Relaxed structures: Fm-3m Co2MnSi(111) on Fm-3m PtSn2(111)

4 cells of Co2MnSi(111) on 3 of PtSn2(111), with [1-10] along [1-21]; the film is strained by +0.3% and +0.3% in the plane and −0.3% along its normal. The learned potential PET-MAD placed the film on the substrate, for up to three pairs of terminations. DFT then relaxed up to 6 Å on each side of the interface, with the rest of the substrate held and the rest of the film rigid, and the same atoms of each slab alone.

The interface (32 Co, 16 Mn, 12 Pt, 16 Si and 24 Sn atoms), relaxed in r2SCAN+rVV10:
100
Lattice="0 7.9057 0 -6.8465 -3.9528 0 0 0 40.32" pbc="T T F"
Sn -4.565 2.623 6.928
Sn -0.001 2.623 6.928
Sn -2.283 6.576 6.928
Pt -4.564 -0.009 8.032
Pt -2.282 3.944 8.032
Pt 0 7.897 8.032
Sn -6.845 1.31 8.811
Sn -2.28 1.31 8.811
Sn -4.563 5.263 8.811
Sn -4.565 -0.001 10.738
Sn -2.283 3.952 10.738
Sn -0.001 7.904 10.738
Pt -4.564 -2.635 11.655
Pt -2.282 1.318 11.655
Pt 0 5.27 11.655
Sn -2.282 -1.318 12.586
Sn -4.564 2.635 12.586
Sn 0 2.635 12.586
Sn -4.564 -2.635 14.45
Sn -2.282 1.318 14.45
Sn 0 5.27 14.45
Pt -0.03 2.642 15.22
Pt -4.613 2.52 15.29
Pt -2.252 -1.299 15.477
Sn -6.736 -3.82 16.348
Sn -4.678 -0.102 16.299
Sn -1.793 4.051 16.789
Sn -4.096 2.584 17.994
Sn -2.207 -0.958 18.284
Pt -5.701 -3.274 18.718
Sn -5.457 -0.523 19.111
Pt -1.092 4.589 19.423
Sn -1.067 1.866 19.545
Pt -3.463 0.882 20.181
Sn -6.729 2.801 20.348
Sn -3.579 4.746 20.339
Co -2.317 -1.13 21.285
Co -5.858 -2.965 21.393
Co -5.773 0.755 21.393
Co -2.319 2.844 21.467
Mn -4.586 -1.114 22.139
Mn -4.623 2.806 22.12
Mn -1.228 0.842 22.17
Mn -1.185 4.791 22.156
Co -3.492 0.86 22.928
Co -0.057 2.83 22.971
Co -3.478 4.803 22.978
Co -0.058 6.774 22.979
Si -5.769 -3.094 23.746
Si -2.345 -1.123 23.733
Si -5.767 0.836 23.753
Si -2.334 2.821 23.778
Co -4.618 -1.129 24.555
Co -1.201 0.839 24.57
Co -4.629 2.827 24.554
Co -1.203 4.808 24.553
Mn -3.483 0.851 25.348
Mn -0.057 2.826 25.357
Mn -3.483 4.8 25.361
Mn -0.056 6.776 25.364
Co -2.341 -1.124 26.148
Co -5.761 -3.1 26.154
Co -5.76 0.851 26.152
Co -2.338 2.829 26.16
Si -4.621 -1.125 26.963
Si -1.197 0.851 26.963
Si -4.621 2.828 26.963
Si -1.197 4.804 26.963
Co -3.479 0.851 27.765
Co -0.056 2.828 27.765
Co -3.479 4.804 27.765
Co -0.056 6.781 27.765
Mn -5.762 -3.102 28.567
Mn -2.338 -1.125 28.567
Mn -5.762 0.851 28.567
Mn -2.338 2.828 28.567
Co -4.621 -1.125 29.368
Co -1.197 0.851 29.368
Co -4.621 2.828 29.368
Co -1.197 4.804 29.368
Si -3.479 0.851 30.17
Si -0.056 2.828 30.17
Si -3.479 4.804 30.17
Si -0.056 6.781 30.17
Co -5.762 -3.102 30.972
Co -2.338 -1.125 30.972
Co -5.762 0.851 30.972
Co -2.338 2.828 30.972
Mn -4.621 -1.125 31.773
Mn -1.197 0.851 31.773
Mn -4.621 2.828 31.773
Mn -1.197 4.804 31.773
Co -3.479 0.851 32.575
Co -0.056 2.828 32.575
Co -3.479 4.804 32.575
Co -0.056 6.781 32.575
Si -5.762 -3.102 33.377
Si -2.338 -1.125 33.377
Si -5.762 0.851 33.377
Si -2.338 2.828 33.377

The strained slab of Fm-3m Co2MnSi(111) alone (32 Co, 16 Mn and 16 Si atoms), relaxed in r2SCAN+rVV10:
64
Lattice="0 7.9057 0 -6.8465 -3.9528 0 0 0 25.6" pbc="T T F"
Co -6.081 -3.157 6.849
Co -2.658 -1.181 6.849
Co -6.081 0.795 6.849
Co -2.658 2.772 6.849
Mn -4.941 -1.182 7.623
Mn -1.517 0.795 7.623
Mn -4.941 2.771 7.623
Mn -1.517 4.748 7.623
Co -3.8 0.793 8.37
Co -0.377 2.77 8.37
Co -3.8 4.746 8.37
Co -0.377 6.722 8.37
Si -6.085 -3.163 9.175
Si -2.661 -1.187 9.175
Si -6.085 0.79 9.175
Si -2.661 2.766 9.175
Co -4.944 -1.188 10.018
Co -1.521 0.788 10.018
Co -4.944 2.764 10.018
Co -1.521 4.741 10.018
Mn -3.803 0.788 10.78
Mn -0.38 2.764 10.78
Mn -3.803 4.741 10.78
Mn -0.38 6.717 10.78
Co -6.084 -3.163 11.591
Co -2.661 -1.186 11.591
Co -6.084 0.79 11.591
Co -2.661 2.767 11.591
Si -4.943 -1.187 12.399
Si -1.52 0.79 12.399
Si -4.943 2.766 12.399
Si -1.52 4.743 12.399
Co -3.802 0.79 13.201
Co -0.379 2.766 13.201
Co -3.802 4.743 13.201
Co -0.379 6.719 13.201
Mn -6.084 -3.163 14.003
Mn -2.661 -1.187 14.003
Mn -6.084 0.79 14.003
Mn -2.661 2.766 14.003
Co -4.943 -1.187 14.804
Co -1.52 0.79 14.804
Co -4.943 2.766 14.804
Co -1.52 4.743 14.804
Si -3.802 0.79 15.606
Si -0.379 2.766 15.606
Si -3.802 4.743 15.606
Si -0.379 6.719 15.606
Co -6.084 -3.163 16.407
Co -2.661 -1.187 16.407
Co -6.084 0.79 16.407
Co -2.661 2.766 16.407
Mn -4.943 -1.187 17.209
Mn -1.52 0.79 17.209
Mn -4.943 2.766 17.209
Mn -1.52 4.743 17.209
Co -3.802 0.79 18.011
Co -0.379 2.766 18.011
Co -3.802 4.743 18.011
Co -0.379 6.719 18.011
Si -6.084 -3.163 18.812
Si -2.661 -1.187 18.812
Si -6.084 0.79 18.812
Si -2.661 2.766 18.812

The interface (32 Co, 16 Mn, 12 Pt, 16 Si and 24 Sn atoms), relaxed in r2SCAN+rVV10:
100
Lattice="0 7.9057 0 -6.8465 -3.9528 0 0 0 40.32" pbc="T T F"
Sn -4.565 2.623 6.758
Sn -0.001 2.623 6.758
Sn -2.283 6.576 6.758
Pt -4.564 -0.009 7.862
Pt -2.282 3.944 7.862
Pt 0 7.897 7.862
Sn -6.845 1.31 8.641
Sn -2.28 1.31 8.641
Sn -4.563 5.263 8.641
Sn -4.565 -0.001 10.568
Sn -2.283 3.952 10.568
Sn -0.001 7.904 10.568
Pt -4.564 -2.635 11.485
Pt -2.282 1.318 11.485
Pt 0 5.27 11.485
Sn -2.282 -1.318 12.416
Sn -4.564 2.635 12.416
Sn 0 2.635 12.416
Sn -4.564 -2.635 14.28
Sn -2.282 1.318 14.28
Sn 0 5.27 14.28
Pt -6.822 -1.323 15.2
Pt -2.274 -1.307 15.186
Pt -4.575 2.62 15.192
Sn -2.279 3.941 16.083
Sn -4.544 -0.007 16.181
Sn -6.833 3.952 16.162
Sn -6.647 -1.244 18.078
Sn -2.42 -1.205 18.086
Sn -4.569 2.411 18.086
Pt -2.272 3.932 18.717
Pt -6.81 3.931 18.839
Pt -4.573 -0.024 19.648
Sn -1.973 1.595 19.977
Sn -4.438 4.892 19.969
Sn -0.406 5.348 20.014
Mn -6.141 -1.665 21.431
Mn -2.422 -0.527 21.43
Mn -5.125 2.151 21.36
Mn -2.308 3.935 21.583
Co -4.609 -0.01 22.397
Co -1.354 1.826 22.471
Co -4.625 4.179 22.454
Co -0.957 5.839 22.467
Si -0.031 0.001 23.267
Si -3.487 2.027 23.329
Si -0.068 3.887 23.324
Si -3.392 5.923 23.325
Co -5.773 -1.964 23.984
Co -2.316 -0.043 23.984
Co -5.707 1.996 23.964
Co -2.313 3.947 24.026
Mn -4.599 0 24.826
Mn -1.195 1.95 24.86
Mn -4.605 3.982 24.853
Mn -1.139 5.922 24.856
Co -3.438 -1.966 25.659
Co -0.03 0.001 25.651
Co -3.468 1.985 25.661
Co -0.03 3.94 25.659
Si -5.731 -1.976 26.449
Si -5.737 1.976 26.446
Si -2.313 0.004 26.452
Si -2.314 3.955 26.467
Co -4.593 0.004 27.261
Co -1.169 1.98 27.261
Co -4.593 3.956 27.261
Co -1.169 5.933 27.261
Mn -3.451 -1.973 28.062
Mn -0.028 0.004 28.062
Mn -3.451 1.98 28.062
Mn -0.028 3.956 28.062
Co -5.734 -1.973 28.864
Co -2.31 0.003 28.864
Co -5.734 1.98 28.864
Co -2.31 3.956 28.864
Si -4.593 0.004 29.666
Si -1.169 1.98 29.666
Si -4.593 3.956 29.666
Si -1.169 5.933 29.666
Co -3.451 -1.973 30.467
Co -0.028 0.004 30.467
Co -3.451 1.98 30.467
Co -0.028 3.956 30.467
Mn -5.734 -1.973 31.269
Mn -2.31 0.003 31.269
Mn -5.734 1.98 31.269
Mn -2.31 3.956 31.269
Co -4.593 0.004 32.071
Co -1.169 1.98 32.071
Co -4.593 3.956 32.071
Co -1.169 5.933 32.071
Si -3.451 -1.973 32.873
Si -0.028 0.004 32.873
Si -3.451 1.98 32.873
Si -0.028 3.956 32.873
Co -5.734 -1.973 33.674
Co -2.31 0.003 33.674
Co -5.734 1.98 33.674
Co -2.31 3.956 33.674

The strained slab of Fm-3m Co2MnSi(111) alone (32 Co, 16 Mn and 16 Si atoms), relaxed in r2SCAN+rVV10:
64
Lattice="0 7.9057 0 -6.8465 -3.9528 0 0 0 25.6" pbc="T T F"
Mn -5.707 -1.969 6.642
Mn -2.284 0.008 6.642
Mn -5.707 1.984 6.642
Mn -2.284 3.961 6.642
Co -4.567 0.005 7.612
Co -1.144 1.982 7.612
Co -4.567 3.958 7.612
Co -1.144 5.935 7.612
Si -3.428 -1.973 8.406
Si -0.004 0.003 8.406
Si -3.428 1.98 8.406
Si -0.004 3.956 8.406
Co -5.713 -1.979 9.153
Co -2.29 -0.002 9.153
Co -5.713 1.974 9.153
Co -2.29 3.951 9.153
Mn -4.57 0.001 9.995
Mn -1.147 1.977 9.995
Mn -4.57 3.953 9.995
Mn -1.147 5.93 9.995
Co -3.427 -1.973 10.797
Co -0.004 0.004 10.797
Co -3.427 1.98 10.797
Co -0.004 3.957 10.797
Si -5.71 -1.974 11.585
Si -2.287 0.003 11.585
Si -5.71 1.979 11.585
Si -2.287 3.955 11.585
Co -4.567 0.006 12.399
Co -1.144 1.983 12.399
Co -4.567 3.959 12.399
Co -1.144 5.936 12.399
Mn -3.426 -1.97 13.201
Mn -0.003 0.006 13.201
Mn -3.426 1.983 13.201
Mn -0.003 3.959 13.201
Co -5.708 -1.97 14.003
Co -2.285 0.006 14.003
Co -5.708 1.983 14.003
Co -2.285 3.959 14.003
Si -4.567 0.006 14.804
Si -1.144 1.983 14.804
Si -4.567 3.959 14.804
Si -1.144 5.936 14.804
Co -3.426 -1.97 15.606
Co -0.003 0.006 15.606
Co -3.426 1.983 15.606
Co -0.003 3.959 15.606
Mn -5.708 -1.97 16.407
Mn -2.285 0.006 16.407
Mn -5.708 1.983 16.407
Mn -2.285 3.959 16.407
Co -4.567 0.006 17.209
Co -1.144 1.983 17.209
Co -4.567 3.959 17.209
Co -1.144 5.936 17.209
Si -3.426 -1.97 18.011
Si -0.003 0.006 18.011
Si -3.426 1.983 18.011
Si -0.003 3.959 18.011
Co -5.708 -1.97 18.812
Co -2.285 0.006 18.812
Co -5.708 1.983 18.812
Co -2.285 3.959 18.812

The interface (32 Co, 16 Mn, 12 Pt, 16 Si and 24 Sn atoms), relaxed in r2SCAN+rVV10:
100
Lattice="0 7.9057 0 -6.8465 -3.9528 0 0 0 40.96" pbc="T T F"
Sn -4.565 2.623 6.805
Sn -0.001 2.623 6.805
Sn -2.283 6.576 6.805
Pt -4.564 -0.009 7.908
Pt -2.282 3.944 7.908
Pt 0 7.897 7.908
Sn -6.845 1.31 8.687
Sn -2.28 1.31 8.687
Sn -4.563 5.263 8.687
Sn -4.565 -0.001 10.614
Sn -2.283 3.952 10.614
Sn -0.001 7.904 10.614
Pt -4.564 -2.635 11.53
Pt -2.282 1.318 11.53
Pt 0 5.27 11.53
Sn -2.282 -1.318 12.462
Sn -4.564 2.635 12.462
Sn 0 2.635 12.462
Sn -4.564 -2.635 14.326
Sn -2.282 1.318 14.326
Sn 0 5.27 14.326
Pt -6.816 -1.334 15.251
Pt -2.269 -1.301 15.257
Pt -4.58 2.616 15.259
Sn -2.263 3.938 16.092
Sn -4.544 -0.016 16.26
Sn -6.825 3.94 16.263
Sn -6.797 -1.423 18.093
Sn -4.594 2.642 18.104
Sn -2.177 6.594 18.093
Pt -2.241 3.914 18.718
Pt -4.523 -0.024 19.04
Pt -6.816 3.925 19.1
Sn -6.834 1.059 19.973
Sn -2.402 1.41 19.962
Sn -4.314 5.328 19.969
Si -4.533 -0.02 21.829
Si -0.994 2.017 22.044
Si -4.543 3.806 22.039
Si -1.207 5.981 22.04
Co -6.798 0.018 22.527
Co -3.364 1.918 22.519
Co -3.432 5.9 22.516
Co -6.812 3.932 22.563
Mn -5.673 -1.982 23.293
Mn -2.253 -0.027 23.293
Mn -5.657 1.954 23.292
Mn -2.25 3.936 23.299
Co -4.526 -0.015 24.191
Co -1.109 1.961 24.258
Co -4.526 3.946 24.255
Co -1.097 5.91 24.258
Si -6.799 -0.011 24.995
Si -3.387 1.956 24.993
Si -6.809 3.939 25
Si -3.389 5.922 24.993
Co -5.668 -1.988 25.78
Co -2.243 -0.015 25.78
Co -5.663 1.968 25.781
Co -2.242 3.941 25.786
Mn -4.523 -0.009 26.596
Mn -1.1 1.967 26.622
Mn -4.521 3.946 26.621
Mn -1.099 5.92 26.622
Co -6.803 -0.006 27.407
Co -3.38 1.97 27.407
Co -6.803 3.946 27.407
Co -3.38 5.923 27.407
Si -5.662 -1.983 28.209
Si -2.239 -0.006 28.209
Si -5.662 1.97 28.209
Si -2.239 3.946 28.209
Co -4.521 -0.006 29.01
Co -1.098 1.97 29.01
Co -4.521 3.946 29.01
Co -1.098 5.923 29.01
Mn -6.803 -0.006 29.812
Mn -3.38 1.97 29.812
Mn -6.803 3.946 29.812
Mn -3.38 5.923 29.812
Co -5.662 -1.983 30.613
Co -2.239 -0.006 30.613
Co -5.662 1.97 30.613
Co -2.239 3.946 30.613
Si -4.521 -0.006 31.415
Si -1.098 1.97 31.415
Si -4.521 3.946 31.415
Si -1.098 5.923 31.415
Co -6.803 -0.006 32.217
Co -3.38 1.97 32.217
Co -6.803 3.946 32.217
Co -3.38 5.923 32.217
Mn -5.662 -1.983 33.019
Mn -2.239 -0.006 33.019
Mn -5.662 1.97 33.019
Mn -2.239 3.946 33.019
Co -4.521 -0.006 33.82
Co -1.098 1.97 33.82
Co -4.521 3.946 33.82
Co -1.098 5.923 33.82

The strained slab of Fm-3m Co2MnSi(111) alone (32 Co, 16 Mn and 16 Si atoms), relaxed in r2SCAN+rVV10:
64
Lattice="0 7.9057 0 -6.8465 -3.9528 0 0 0 25.6" pbc="T T F"
Si -4.518 -0.035 6.989
Si -1.094 1.941 6.989
Si -4.518 3.917 6.989
Si -1.094 5.894 6.989
Co -6.8 -0.036 7.658
Co -3.377 1.94 7.658
Co -6.8 3.917 7.658
Co -3.377 5.893 7.658
Mn -5.66 -2.014 8.234
Mn -2.237 -0.038 8.234
Mn -5.66 1.938 8.234
Mn -2.237 3.915 8.234
Co -4.519 -0.038 9.244
Co -1.096 1.938 9.244
Co -4.519 3.915 9.244
Co -1.096 5.891 9.244
Si -6.801 -0.037 9.998
Si -3.378 1.939 9.998
Si -6.801 3.916 9.998
Si -3.378 5.892 9.998
Co -5.66 -2.013 10.771
Co -2.236 -0.037 10.771
Co -5.66 1.94 10.771
Co -2.236 3.916 10.771
Mn -4.517 -0.034 11.609
Mn -1.094 1.942 11.609
Mn -4.517 3.919 11.609
Mn -1.094 5.895 11.609
Co -6.797 -0.03 12.399
Co -3.373 1.947 12.399
Co -6.797 3.923 12.399
Co -3.373 5.899 12.399
Si -5.656 -2.006 13.201
Si -2.232 -0.03 13.201
Si -5.656 1.947 13.201
Si -2.232 3.923 13.201
Co -4.514 -0.03 14.003
Co -1.091 1.947 14.003
Co -4.514 3.923 14.003
Co -1.091 5.899 14.003
Mn -6.797 -0.03 14.804
Mn -3.373 1.947 14.804
Mn -6.797 3.923 14.804
Mn -3.373 5.899 14.804
Co -5.656 -2.006 15.606
Co -2.232 -0.03 15.606
Co -5.656 1.947 15.606
Co -2.232 3.923 15.606
Si -4.514 -0.03 16.407
Si -1.091 1.947 16.407
Si -4.514 3.923 16.407
Si -1.091 5.899 16.407
Co -6.797 -0.03 17.209
Co -3.373 1.947 17.209
Co -6.797 3.923 17.209
Co -3.373 5.899 17.209
Mn -5.656 -2.006 18.011
Mn -2.232 -0.03 18.011
Mn -5.656 1.947 18.011
Mn -2.232 3.923 18.011
Co -4.514 -0.03 18.812
Co -1.091 1.947 18.812
Co -4.514 3.923 18.812
Co -1.091 5.899 18.812
